Relaxed structures from a DFT study of the etch step *AlF2 + HF(g) → *AlF2-F + H (on 1 O) (HF splitting its H-F bond; once the site has reacted with 2 HF) on bare α-Al2O3(0001)

They can include metastable forms and reference structures, such as a clean host or a free molecule. Learned potentials proposed many of the starting structures, and made any amorphous part.

A slab (Al56F3H3O84), relaxed in r2SCAN+rVV10 with the first 35 atoms held:
146
Lattice="12.5758 0 0 -6.2879 10.891 0 0 0 22.5" pbc="T T F"
Al 0.001 0 6
Al 8.085 1.556 6
Al 3.594 3.112 6
Al -0.897 4.668 6
Al 7.187 6.224 6
Al 2.696 7.78 6
Al -1.796 9.335 6
O 11.002 0.59 6.137
O 1.299 1.069 6.137
O 3.871 1.453 6.137
O 6.511 2.146 6.137
O 9.383 2.625 6.137
O -0.621 3.009 6.137
O 2.019 3.702 6.137
O 4.892 4.181 6.137
O 7.464 4.565 6.137
O -2.472 5.258 6.137
O 0.401 5.737 6.137
O 2.972 6.121 6.137
O 5.612 6.814 6.137
O -4.091 7.293 6.137
O -1.519 7.677 6.137
O 1.121 8.369 6.137
O 3.994 8.848 6.137
O 6.565 9.233 6.137
O -3.37 9.925 6.137
O -0.498 10.404 6.137
O 2.074 10.789 6.137
Al 5.391 1.038 7.002
Al 0.899 2.594 7.002
Al 8.984 4.149 7.002
Al 4.492 5.705 7.002
Al 0.001 7.261 7.002
Al -4.491 8.817 7.002
Al 3.594 10.373 7.002
Al 2.7 0.526 7.28
Al 10.777 2.079 7.278
Al 6.288 3.631 7.283
Al 1.798 5.187 7.288
Al -2.693 6.735 7.287
Al 5.382 8.296 7.283
Al 0.904 9.852 7.284
O 4.263 0.04 8.299
O 6.784 0.553 8.274
O 9.595 0.924 8.265
O -0.212 1.627 8.269
O 2.298 2.11 8.285
O 5.095 2.482 8.272
O 7.862 3.183 8.27
O 10.38 3.687 8.267
O 0.615 4.052 8.275
O 3.377 4.732 8.275
O 5.884 5.225 8.274
O 8.687 5.627 8.303
O -1.112 6.295 8.279
O 1.404 6.788 8.292
O 4.205 7.154 8.275
O 6.978 7.839 8.297
O -3.084 8.348 8.294
O -0.275 8.712 8.284
O 2.486 9.391 8.286
O 5.021 9.878 8.291
O -4.784 10.263 8.286
Al -0.001 0.032 9.156
Al 8.084 1.557 9.152
Al 3.597 3.123 9.174
Al -0.9 4.678 9.16
Al 7.144 6.205 9.206
Al 2.709 7.771 9.196
Al -1.756 9.313 9.194
Al -4.49 8.807 9.489
Al 5.39 1.033 9.582
Al 0.912 2.611 9.614
Al 8.972 4.173 9.612
Al 4.483 5.705 9.598
Al 0.018 7.259 9.602
Al 3.575 10.342 9.608
O 11.196 0.459 10.401
O 6.672 2.035 10.449
O 9.201 2.518 10.405
O -0.621 3.233 10.424
O 8.362 0.118 10.468
O 1.086 0.953 10.477
O 3.868 1.658 10.453
O 2.209 3.601 10.461
O 4.696 4.082 10.477
O 7.454 4.808 10.464
O -2.283 5.146 10.484
O 0.224 5.635 10.481
O 2.979 6.33 10.485
O 5.775 6.692 10.481
O -1.491 7.882 10.492
O 1.301 8.274 10.511
O 3.816 8.726 10.471
O -0.713 10.307 10.494
O 8.312 7.277 10.575
O 6.695 9.394 10.615
O -3.292 9.781 10.557
Al 10.789 2.068 11.269
Al 2.698 0.573 11.388
Al 6.271 3.622 11.467
Al 1.809 5.197 11.46
Al 5.365 8.272 11.548
Al 0.934 9.875 11.517
Al -2.673 6.68 11.567
Al 8.077 1.578 11.72
Al -0.898 4.62 11.741
Al 12.479 0.07 11.78
Al 3.537 3.124 11.772
Al 7.187 6.155 11.843
Al 2.701 7.832 11.8
Al -1.787 9.318 11.807
Al -4.505 8.714 12.058
O 7.674 3.101 12.535
O 6.959 0.473 12.617
O 9.616 1.193 12.575
O -0.535 1.539 12.618
O 2.405 1.962 12.587
O 5.065 2.68 12.608
O 10.542 3.503 12.591
O 0.644 4.194 12.554
O 3.167 4.639 12.642
O 1.576 6.683 12.636
O 6.785 7.718 12.618
O -2.938 8.211 12.6
O 5.114 9.792 12.577
O -4.79 10.426 12.646
O -2.235 10.878 12.608
H 1.491 2.29 12.662
O 6.029 5.078 12.653
O 8.724 5.69 12.659
O -1.263 6.143 12.657
O 4.194 7.351 12.667
O -0.261 8.929 12.659
O 2.354 9.378 12.662
Al 5.376 1.036 12.789
Al 4.469 5.695 12.825
Al -0.001 7.263 12.782
Al 8.95 4.054 13.174
Al 3.63 10.435 13.172
H 0.75 4.221 13.508
H -4.568 10.735 13.532
Al 10.868 2.105 13.891
F 9.345 3.141 14.637
F 10.402 0.388 14.675
F -0.678 2.722 15.057
